Relaxed point defects in AlSi23C23N (Cm)

Each is one defect in a periodic cell, named by the atoms that it adds and removes. Nearby atoms may have rearranged, and its site needn't be the most stable one. Unless it was free, the lattice is the bulk crystal's, which may come from another functional.

Si in place of one N atom (Al3C69N2Si70, charge +5), loosely relaxed in r2SCAN:
144
Lattice="10.6675 0 -0.0001 5.3338 9.2397 -0.0001 -0.0028 0 15.1097" pbc="T T T"
Si 8.029 1.536 0.011
Al 5.358 3.13 0.037
Si 10.624 3.095 0.017
Si 8.022 4.554 0.007
Si 13.357 4.683 0.008
Si 5.291 6.142 0.016
Al 10.696 6.106 0.037
Si 13.365 7.698 0.011
Al 10.495 0 0.081
Si 10.756 9.236 0.111
Si 2.745 1.894 0.198
Si 8.081 7.339 0.198
C 7.997 1.546 1.881
C 2.666 1.553 1.949
C 10.655 3.087 1.897
C 7.984 4.598 1.879
C 13.318 4.64 1.88
C 5.321 6.15 1.896
C 7.999 7.684 1.948
C 13.331 7.69 1.88
C 10.664 9.238 1.935
C 0.016 -0.001 1.984
C 5.331 3.066 1.969
C 10.666 6.172 1.969
Si 7.129 -0.001 2.547
Si 9.771 4.626 2.55
Si 1.752 0 2.572
Si 9.78 1.55 2.554
Si 4.474 1.552 2.592
Si 7.098 3.067 2.562
Si 12.404 3.126 2.566
Si 4.437 4.612 2.551
Si 7.069 6.112 2.567
Si 12.433 6.171 2.562
Si 4.448 7.689 2.553
Si 9.808 7.687 2.592
C 1.784 0 4.431
C 7.11 -0.001 4.416
C 4.434 1.533 4.445
C 9.766 1.546 4.425
C 7.111 3.076 4.431
C 12.436 3.088 4.424
C 4.429 4.623 4.424
C 9.762 4.618 4.423
C 7.102 6.151 4.424
C 12.445 6.164 4.431
C 9.768 7.707 4.446
C 15.101 7.694 4.424
Si 8.887 0.001 5.045
Si 11.544 1.544 5.044
Si 6.207 4.61 5.049
Si 11.541 4.631 5.048
Si 6.21 7.697 5.044
Si 3.55 0.001 5.067
Si 6.221 1.539 5.053
Si 3.547 3.086 5.051
Si 8.881 3.082 5.056
Si 8.881 6.156 5.051
Si 14.215 6.16 5.056
Si 11.555 7.702 5.053
C 3.545 0.002 6.95
C 8.879 0.001 6.929
C 6.213 1.539 6.937
C 11.543 1.545 6.932
C 3.543 3.084 6.935
C 8.877 3.081 6.937
C 6.209 4.616 6.929
C 11.542 4.625 6.928
C 8.877 6.158 6.934
C 14.211 6.161 6.936
C 6.21 7.697 6.932
C 11.547 7.702 6.937
Si 5.328 0.001 7.544
Si 10.652 0.001 7.536
Si 2.652 1.549 7.533
Si 7.992 1.54 7.547
Si 5.322 3.081 7.548
Si 10.651 3.092 7.539
Si 7.984 4.618 7.545
Si 13.317 4.625 7.545
Si 5.317 6.152 7.54
Si 10.656 6.162 7.548
Si 7.987 7.695 7.532
Si 13.325 7.702 7.547
C 10.65 0.001 9.447
C 7.987 1.538 9.446
C 10.644 3.099 9.447
C 7.978 4.62 9.443
C 13.312 4.622 9.442
C 5.311 6.142 9.447
C 13.321 7.703 9.446
C 5.327 0.001 9.477
C 2.646 1.55 9.451
C 5.319 3.079 9.453
C 10.653 6.162 9.452
C 7.98 7.693 9.451
Si 3.536 0.001 9.929
Si 6.223 1.553 10.045
Si 11.521 1.565 9.993
Si 3.542 3.1 10.035
Si 8.864 3.082 10.043
Si 8.876 6.141 10.035
Si 14.198 6.158 10.042
Si 6.188 7.676 9.993
Si 11.556 7.687 10.046
Si 8.867 0 10.056
Si 6.211 4.612 10.059
Si 11.545 4.629 10.059
C 11.514 1.585 11.946
C 3.536 3.109 11.941
C 8.868 3.079 11.934
C 8.871 6.132 11.941
C 14.203 6.162 11.933
C 6.182 7.656 11.944
C 3.53 0.001 12.014
C 8.871 0 11.957
C 6.23 1.549 11.975
C 6.211 4.611 11.979
C 11.546 4.63 11.98
C 11.564 7.69 11.976
Si 1.638 0 12.179
Si 4.482 1.652 12.487
Si 9.816 7.588 12.488
Si 9.727 1.549 12.576
Si 7.126 3.09 12.561
Si 12.442 3.104 12.569
Si 4.428 4.65 12.58
Si 9.762 4.59 12.579
Si 7.108 6.134 12.569
Si 12.462 6.148 12.561
Si 15.063 7.691 12.574
Si 12.444 9.238 12.58
Si 3.253 0 13.923
C 4.353 1.436 14.429
C 9.752 1.608 14.431
N 7.156 3.044 14.435
C 9.727 4.576 14.437
C 4.392 4.664 14.437
N 12.5 6.188 14.435
C 4.423 7.631 14.429
C 9.684 7.801 14.431
C 12.412 3.147 14.465
C 7.077 6.087 14.465
C 12.441 9.236 14.471

Si in place of one N atom (Al3C69N2Si70, charge -1), loosely relaxed in r2SCAN:
144
Lattice="10.6675 0 -0.0001 5.3338 9.2397 -0.0001 -0.0028 0 15.1097" pbc="T T T"
Al 5.366 3.108 0.005
Al 10.699 6.129 0.006
Si 2.807 1.721 0.06
Si 8.137 7.511 0.062
Al 15.706 9.237 0.114
C 2.708 1.58 1.946
C 7.999 1.55 1.872
C 10.681 3.072 1.895
C 2.68 4.645 1.875
C 8.013 4.591 1.873
C 5.348 6.166 1.895
C 8.04 7.659 1.946
C 13.332 7.686 1.872
C 10.664 9.238 1.897
C 10.64 -0.001 2.047
C 5.361 3.088 1.973
C 10.694 6.15 1.973
Si 1.783 0.001 2.503
Si 7.109 -0.001 2.496
Si 9.783 1.543 2.549
Si 4.476 1.557 2.55
Si 1.791 3.097 2.522
Si 7.114 3.078 2.539
Si 4.467 4.621 2.522
Si 9.8 4.618 2.521
Si 7.126 6.141 2.521
Si 12.448 6.16 2.539
Si 4.449 7.696 2.548
Si 9.808 7.682 2.55
C 1.8 0.001 4.416
C 7.125 0 4.396
C 4.462 1.535 4.436
C 9.775 1.559 4.434
C 1.787 3.092 4.413
C 7.134 3.079 4.424
C 4.45 4.628 4.418
C 9.784 4.614 4.417
C 7.121 6.148 4.411
C 12.468 6.161 4.424
C 4.442 7.682 4.434
C 9.796 7.706 4.436
Si 3.57 0.001 5.047
Si 8.899 0.001 5.032
Si 0.898 1.543 5.026
Si 6.239 1.541 5.036
Si 3.569 3.084 5.033
Si 6.232 4.615 5.035
Si 11.565 4.626 5.035
Si 8.902 6.159 5.033
Si 6.232 7.698 5.026
Si 11.573 7.7 5.037
Si 8.898 3.088 5.056
Si 3.564 6.155 5.056
C 3.57 0.001 6.933
C 8.895 0.001 6.92
C 0.897 1.544 6.917
C 6.238 1.541 6.922
C 3.568 3.082 6.921
C 8.897 3.086 6.935
C 6.232 4.616 6.92
C 11.567 4.625 6.92
C 3.563 6.156 6.936
C 8.902 6.159 6.921
C 6.232 7.698 6.917
C 11.573 7.701 6.922
Si 0.007 0.001 7.542
Si 5.357 0.001 7.548
Si 2.676 1.546 7.545
Si 10.674 3.092 7.546
Si 5.341 6.152 7.546
Si 8.011 7.697 7.544
Si 8.012 1.543 7.554
Si 5.345 3.08 7.553
Si 2.674 4.618 7.555
Si 8.007 4.626 7.555
Si 10.679 6.164 7.553
Si 13.347 7.701 7.554
C 0.009 0.001 9.431
C 5.367 0.001 9.43
C 2.676 1.545 9.427
C 8.014 1.541 9.442
C 5.343 3.075 9.448
C 10.669 3.101 9.428
C 2.671 4.615 9.443
C 8.004 4.627 9.443
C 5.335 6.142 9.427
C 10.677 6.167 9.447
C 8.01 7.698 9.428
C 13.349 7.701 9.442
Si 3.588 0.001 10.023
Si 11.555 1.563 10.034
Si 6.222 7.678 10.034
Si 8.904 0.001 10.071
Si 6.241 1.541 10.073
Si 3.562 3.076 10.073
Si 8.894 3.086 10.059
Si 6.23 4.614 10.073
Si 11.564 4.627 10.073
Si 3.56 6.154 10.059
Si 8.896 6.165 10.073
Si 11.576 7.7 10.073
C 3.61 0 11.865
C 11.545 1.58 11.893
C 8.891 3.088 11.933
C 3.557 6.153 11.933
C 6.211 7.66 11.892
C 8.904 0.001 11.955
C 6.243 1.542 11.97
C 3.564 3.077 11.957
C 6.23 4.606 11.971
C 11.564 4.633 11.972
C 8.897 6.163 11.956
C 11.576 7.698 11.97
Si 1.797 0 12.349
Si 7.131 -0.001 12.589
Si 4.451 1.531 12.592
Si 9.782 1.549 12.585
Si 1.789 3.082 12.584
Si 7.134 3.076 12.572
Si 4.444 4.622 12.595
Si 9.778 4.616 12.594
Si 7.122 6.156 12.583
Si 12.467 6.161 12.572
Si 4.448 7.69 12.584
Si 9.783 7.707 12.592
C 4.506 1.528 14.442
C 9.687 1.641 14.435
N 7.175 3.077 14.432
C 9.755 4.558 14.444
C 4.42 4.678 14.445
N 12.505 6.159 14.431
C 15.018 7.595 14.433
C 9.835 7.71 14.443
Si 1.754 0.005 14.479
C 12.451 3.171 14.472
C 7.115 6.065 14.47
C 12.445 9.238 14.473
Si 8 1.556 15.085
Si 10.656 3.075 15.099
Si 8.035 4.577 15.087
Si 2.701 4.658 15.088
Si 5.321 6.161 15.098
Si 13.333 7.678 15.085
Si 10.648 9.237 15.098

Si in place of one N atom (Al3C69N2Si70, charge +2, atomic moments summing to 0.5 μB), loosely relaxed in r2SCAN:
144
Lattice="10.6675 0 -0.0001 5.3338 9.2397 -0.0001 -0.0028 0 15.1097" pbc="T T T"
Al 5.307 3.077 0.007
Si 10.621 3.106 0.005
Si 5.291 6.13 0.005
Al 10.646 6.157 0.006
Si 10.658 9.234 0.047
Al 10.62 0.002 0.058
Si 2.682 1.895 0.237
Si 8.028 7.345 0.233
C 8.002 1.541 1.873
C 10.663 3.087 1.899
C 7.989 4.59 1.881
C 13.324 4.647 1.882
C 5.33 6.15 1.898
C 13.336 7.695 1.872
C 10.647 9.238 1.914
C 2.676 1.596 2.021
C 5.339 3.066 1.959
C 10.674 6.17 1.958
C 8.011 7.642 2.019
C 5.363 9.239 1.986
Si 7.113 -0.001 2.519
Si 9.79 1.541 2.54
Si 7.103 3.063 2.547
Si 4.445 4.611 2.536
Si 9.778 4.627 2.535
Si 12.437 6.175 2.546
Si 4.457 7.697 2.539
Si 1.776 -0.001 2.575
Si 4.47 1.558 2.591
Si 12.416 3.133 2.585
Si 7.083 6.106 2.583
Si 9.804 7.68 2.591
C 1.79 0 4.443
C 7.115 0 4.402
C 9.772 1.548 4.419
C 7.119 3.075 4.422
C 12.434 3.101 4.443
C 4.436 4.621 4.418
C 9.769 4.62 4.417
C 7.1 6.139 4.441
C 12.452 6.165 4.422
C 15.106 7.692 4.418
C 4.449 1.535 4.451
C 9.782 7.704 4.451
Si 8.891 0.001 5.036
Si 6.23 1.54 5.047
Si 11.549 1.545 5.046
Si 6.215 7.696 5.045
Si 11.564 7.701 5.048
Si 3.56 0.001 5.068
Si 3.553 3.086 5.051
Si 8.888 3.083 5.05
Si 6.212 4.604 5.053
Si 11.545 4.637 5.053
Si 3.554 6.159 5.05
Si 8.887 6.155 5.051
C 3.558 0.001 6.94
C 8.886 0.001 6.921
C 6.229 1.543 6.924
C 11.548 1.546 6.925
C 3.553 3.086 6.928
C 8.886 3.083 6.932
C 6.215 4.611 6.931
C 11.549 4.631 6.93
C 8.886 6.155 6.927
C 14.219 6.159 6.931
C 6.214 7.695 6.924
C 11.562 7.699 6.924
Si 5.351 0.002 7.535
Si 10.661 0.002 7.543
Si 2.66 1.549 7.535
Si 10.66 3.093 7.548
Si 5.326 6.15 7.548
Si 7.993 7.694 7.534
Si 8.002 1.541 7.552
Si 5.329 3.076 7.554
Si 7.992 4.619 7.552
Si 13.326 4.624 7.552
Si 10.662 6.167 7.554
Si 13.335 7.702 7.552
C 5.363 0.001 9.414
C 10.662 0.001 9.438
C 2.658 1.55 9.417
C 8 1.54 9.446
C 10.656 3.099 9.441
C 7.987 4.619 9.445
C 13.321 4.623 9.445
C 5.322 6.143 9.44
C 7.991 7.692 9.415
C 13.334 7.701 9.446
C 5.326 3.075 9.451
C 10.659 6.167 9.451
Si 3.578 0 9.944
Si 11.544 1.56 10.019
Si 3.542 3.083 10.048
Si 8.876 6.158 10.047
Si 6.21 7.681 10.019
Si 8.886 0 10.063
Si 6.226 1.541 10.052
Si 8.879 3.083 10.052
Si 6.215 4.61 10.066
Si 11.549 4.631 10.066
Si 14.213 6.158 10.052
Si 11.559 7.699 10.052
C 3.609 0 11.782
C 11.538 1.571 11.912
C 3.538 3.086 11.946
C 8.876 3.079 11.94
C 8.872 6.154 11.946
C 14.211 6.162 11.939
C 6.206 7.671 11.911
C 8.883 0 11.959
C 6.219 1.544 11.975
C 6.212 4.606 11.981
C 11.546 4.635 11.982
C 11.554 7.696 11.974
Si 1.788 0 12.285
Si 4.419 1.541 12.493
Si 9.755 7.697 12.494
Si 7.109 -0.001 12.575
Si 9.769 1.545 12.57
Si 7.119 3.072 12.56
Si 12.438 3.09 12.572
Si 4.421 4.627 12.58
Si 9.755 4.612 12.58
Si 7.104 6.15 12.572
Si 12.455 6.167 12.559
Si 15.105 7.695 12.568
Si 2.657 0.002 14.291
C 4.275 1.402 14.41
C 9.765 1.596 14.435
N 7.149 3.02 14.436
C 9.711 4.577 14.44
C 4.378 4.659 14.44
N 12.49 6.214 14.435
C 4.439 7.641 14.433
C 9.627 7.825 14.41
C 7.084 -0.001 14.47
C 12.396 3.2 14.476
C 7.064 6.04 14.475
Si 8.028 1.519 15.102
Si 7.997 4.542 15.106
Si 13.332 4.696 15.106
Si 13.364 7.717 15.102

Si in place of one N atom (Al3C69N2Si70, charge +4, atomic moments summing to 0.4 μB), loosely relaxed in r2SCAN:
144
Lattice="10.6675 0 -0.0001 5.3338 9.2397 -0.0001 -0.0028 0 15.1097" pbc="T T T"
Si 8.037 1.535 0.007
Al 5.347 3.108 0.033
Si 10.627 3.106 0.009
Si 8.018 4.553 0.006
Si 13.355 4.685 0.006
Si 5.3 6.13 0.01
Al 10.686 6.125 0.032
Si 13.373 7.7 0.007
Al 10.53 0.001 0.067
Si 2.69 1.854 0.14
Si 8.039 7.388 0.149
Si 10.76 9.229 0.096
C 8.001 1.545 1.88
C 2.663 1.554 1.931
C 10.659 3.086 1.893
C 7.99 4.594 1.881
C 13.324 4.64 1.881
C 5.327 6.148 1.894
C 8.003 7.676 1.944
C 13.335 7.689 1.88
C 10.667 9.235 1.928
C 5.336 3.066 1.969
C 10.672 6.167 1.969
C 5.355 9.237 1.978
Si 9.786 1.547 2.546
Si 4.442 4.611 2.545
Si 9.775 4.625 2.544
Si 4.453 7.688 2.546
Si 12.462 9.237 2.54
Si 4.466 1.551 2.573
Si 7.1 3.067 2.558
Si 12.414 3.118 2.554
Si 7.083 6.117 2.557
Si 12.435 6.168 2.558
Si 9.802 7.681 2.578
Si 7.099 9.235 2.557
C 1.786 -0.001 4.428
C 4.434 1.532 4.436
C 9.769 1.546 4.422
C 7.113 3.074 4.431
C 12.437 3.089 4.419
C 4.431 4.622 4.423
C 9.764 4.617 4.422
C 7.103 6.148 4.422
C 12.448 6.164 4.431
C 9.77 7.705 4.441
C 15.103 7.693 4.422
C 12.446 9.239 4.413
Si 8.888 0.001 5.042
Si 6.219 1.537 5.048
Si 11.548 1.543 5.039
Si 3.548 3.083 5.046
Si 6.209 4.61 5.047
Si 11.543 4.63 5.044
Si 8.882 6.156 5.047
Si 6.214 7.697 5.039
Si 3.551 0 5.061
Si 8.883 3.081 5.054
Si 14.217 6.159 5.054
Si 11.554 7.702 5.05
C 3.545 0.001 6.947
C 8.878 0.001 6.928
C 6.212 1.538 6.936
C 11.543 1.546 6.93
C 3.543 3.082 6.933
C 8.876 3.081 6.936
C 6.209 4.616 6.929
C 11.543 4.626 6.927
C 8.877 6.159 6.934
C 14.211 6.161 6.937
C 6.21 7.697 6.93
C 11.547 7.704 6.938
Si 5.324 0.002 7.549
Si 10.652 0.002 7.537
Si 2.653 1.547 7.536
Si 7.99 1.54 7.548
Si 5.321 3.08 7.549
Si 10.651 3.093 7.54
Si 7.984 4.62 7.547
Si 13.318 4.623 7.547
Si 5.318 6.153 7.543
Si 10.655 6.163 7.549
Si 7.987 7.696 7.536
Si 13.325 7.703 7.549
C 10.649 0.003 9.446
C 7.984 1.539 9.447
C 10.642 3.102 9.445
C 7.977 4.622 9.444
C 13.311 4.622 9.444
C 13.319 7.705 9.446
C 5.32 0.002 9.484
C 2.644 1.549 9.455
C 5.316 3.08 9.453
C 5.31 6.145 9.45
C 10.65 6.165 9.451
C 7.979 7.694 9.453
Si 3.528 0 9.96
Si 11.519 1.567 9.999
Si 3.54 3.097 10.045
Si 8.861 3.084 10.047
Si 8.874 6.145 10.045
Si 14.196 6.159 10.048
Si 6.188 7.681 10.004
Si 8.867 0.002 10.059
Si 6.218 1.554 10.054
Si 6.209 4.612 10.064
Si 11.542 4.633 10.062
Si 11.554 7.688 10.052
C 11.506 1.594 11.936
C 3.533 3.1 11.948
C 8.863 3.084 11.935
C 8.869 6.141 11.947
C 14.2 6.16 11.936
C 6.181 7.665 11.949
C 8.875 0.002 11.958
C 6.225 1.547 11.977
C 6.208 4.61 11.978
C 11.541 4.637 11.977
C 11.565 7.695 11.973
C 8.852 9.238 12.039
Si 1.63 0.015 12.218
Si 4.475 1.637 12.517
Si 9.818 7.597 12.517
Si 7.113 0.001 12.583
Si 9.726 1.556 12.577
Si 7.121 3.088 12.569
Si 12.435 3.112 12.575
Si 4.425 4.644 12.586
Si 9.757 4.597 12.585
Si 7.104 6.134 12.58
Si 12.459 6.153 12.569
Si 15.064 7.688 12.578
Si 8.532 9.224 13.984
C 4.372 1.43 14.434
C 9.76 1.609 14.431
N 7.165 3.033 14.437
C 9.725 4.578 14.439
C 4.393 4.657 14.439
N 12.506 6.198 14.437
C 4.434 7.629 14.431
C 9.736 7.79 14.432
C 12.407 3.191 14.462
C 7.078 6.049 14.466
C 12.458 9.239 14.471
